Relaxed structures from a DFT study of the D513 Ni2Al3(11-20) / 7.4 O atoms per nm² / D513 Ni2Al3(11-20) junction

They can include metastable forms and reference structures, such as a clean host or a free molecule. Learned potentials proposed many of the starting structures, and made any amorphous part.

One of the parted halves (Al31Ni19O5), relaxed in r2SCAN with the first 20 atoms held:
55
Lattice="8.4748 0 0 2.8852 7.9685 0 0 0 34" pbc="T T F"
Al 6.478 0.709 22.803
Ni 8.78 1.455 22.803
Al 2.773 1.964 22.803
Al 7.389 3.438 22.803
Ni 9.857 3.947 22.803
Al 3.684 4.693 22.803
Ni 5.986 5.439 22.803
Al 8.453 5.948 22.803
Al 4.594 7.422 22.803
Ni 7.062 7.932 22.803
Al 4.549 1.446 24.806
Ni 7.017 1.955 24.806
Al 9.318 2.701 24.806
Ni 3.146 3.447 24.806
Al 5.613 3.956 24.806
Al 10.229 5.43 24.806
Ni 4.222 5.94 24.806
Al 6.524 6.685 24.806
Ni 8.826 7.431 24.806
Al 11.293 7.94 24.806
O 9.595 4.326 15.322
O 5.567 2.409 15.856
O 3.896 4.766 15.939
O 6.789 5.142 15.873
O 2.703 1.999 16.044
Al 2.438 3.774 16.262
Al 8.275 4.239 16.385
Al 1.132 1.107 16.491
Al 4.342 1.39 16.643
Al 5.469 4.051 16.55
Al 3.65 6.434 16.681
Ni 7.282 2.035 16.831
Al 6.448 6.7 16.782
Ni 4.22 0.054 18.647
Ni 9.806 4.034 18.603
Al 6.535 0.673 18.719
Ni 8.829 1.411 18.724
Ni 5.081 2.692 18.847
Al 7.429 3.423 18.847
Al 3.643 4.64 18.829
Ni 5.92 5.382 18.786
Ni 10.824 6.658 18.804
Al 2.708 2.026 18.906
Al 8.403 5.951 18.863
Al 4.686 7.461 18.949
Ni 8.877 7.413 20.743
Ni 6.981 1.968 20.757
Al 9.301 2.727 20.771
Ni 3.175 3.423 20.827
Al 10.22 5.382 20.838
Ni 4.191 5.955 20.803
Al 6.546 6.672 20.793
Al 8.418 0.017 20.85
Al 4.551 1.392 20.857
Al 5.623 3.996 20.87

One of the parted halves (Al32Ni21O5), relaxed in r2SCAN with the first 20 atoms held:
58
Lattice="8.4748 0 0 2.8852 7.9685 0 0 0 34" pbc="T T F"
Al 6.545 0.737 6.5
Ni 0.538 1.246 6.5
Al 2.84 1.992 6.5
Ni 5.142 2.738 6.5
Al 7.609 3.247 6.5
Al 3.75 4.721 6.5
Ni 6.218 5.231 6.5
Al 8.52 5.976 6.5
Ni 10.822 6.722 6.5
Al 4.815 7.231 6.5
Al 0 0 8.503
Ni 2.302 0.746 8.503
Al 4.769 1.255 8.503
Al 9.385 2.729 8.503
Ni 3.378 3.239 8.503
Al 5.68 3.984 8.503
Ni 7.982 4.73 8.503
Al 1.975 5.239 8.503
Al 6.59 6.713 8.503
Ni 9.058 7.223 8.503
Al 6.54 0.677 10.447
Al 4.787 7.278 10.409
Al 2.825 2.001 10.524
Ni 5.175 2.726 10.51
Al 7.641 3.298 10.454
Al 3.713 4.661 10.471
Ni 6.181 5.236 10.488
Al 8.57 5.936 10.51
Ni 0.498 1.262 10.568
Ni 10.864 6.71 10.584
Al 6.655 6.736 12.241
Al 4.726 1.3 12.389
Ni 7.093 1.992 12.418
Ni 4.263 5.993 12.44
Ni 2.288 0.712 12.536
Al 9.434 2.727 12.506
Al 5.696 3.98 12.47
Al 1.918 5.263 12.533
Ni 8.033 4.688 12.61
Ni 9.035 7.265 12.606
Al 8.458 0.011 12.658
Ni 3.322 3.303 12.707
Ni 6.175 5.483 14.203
Ni 7.074 7.905 14.205
Ni 5.186 2.623 14.377
Al 4.046 4.658 14.594
Al 4.823 7.34 14.557
Al 6.456 0.589 14.716
Al 2.969 1.847 14.672
Al 7.446 3.537 14.72
Al 8.398 6.074 14.881
O 6.86 2.097 15.52
O 8.6 4.471 15.832
O 9.611 7.133 15.858
Al 2.85 6.824 16
O 2.045 2.22 16.11
Al 1.681 3.836 16.123
O 2.931 5.03 16.069

One of the parted halves (Al28Ni19), relaxed in r2SCAN with the first 20 atoms held:
47
Lattice="8.4748 0 0 2.8852 7.9685 0 0 0 34" pbc="T T F"
Al 6.478 0.709 22.803
Ni 8.78 1.455 22.803
Al 2.773 1.964 22.803
Al 7.389 3.438 22.803
Ni 9.857 3.947 22.803
Al 3.684 4.693 22.803
Ni 5.986 5.439 22.803
Al 8.453 5.948 22.803
Al 4.594 7.422 22.803
Ni 7.062 7.932 22.803
Al 4.549 1.446 24.806
Ni 7.017 1.955 24.806
Al 9.318 2.701 24.806
Ni 3.146 3.447 24.806
Al 5.613 3.956 24.806
Al 10.229 5.43 24.806
Ni 4.222 5.94 24.806
Al 6.524 6.685 24.806
Ni 8.826 7.431 24.806
Al 11.293 7.94 24.806
Al 4.898 1.084 16.703
Al 5.83 6.975 16.689
Al 5.869 4.05 16.766
Al 0.2 0.083 16.88
Ni 7.056 1.962 16.931
Al 3.692 4.73 18.649
Al 2.714 2.007 18.745
Ni 6.024 5.457 18.709
Al 8.447 5.987 18.726
Ni 7.021 7.966 18.741
Al 6.519 0.645 18.775
Ni 8.812 1.462 18.826
Ni 5.084 2.693 18.768
Al 7.508 3.461 18.828
Ni 9.862 4.033 18.87
Ni 10.786 6.652 18.944
Al 4.639 7.472 19.009
Al 4.526 1.401 20.824
Ni 6.971 1.987 20.781
Al 9.341 2.696 20.812
Ni 3.213 3.442 20.752
Al 5.629 4.003 20.813
Ni 4.189 5.939 20.799
Al 6.55 6.657 20.798
Ni 8.846 7.417 20.784
Al 8.386 0.018 20.894
Al 10.209 5.376 20.874
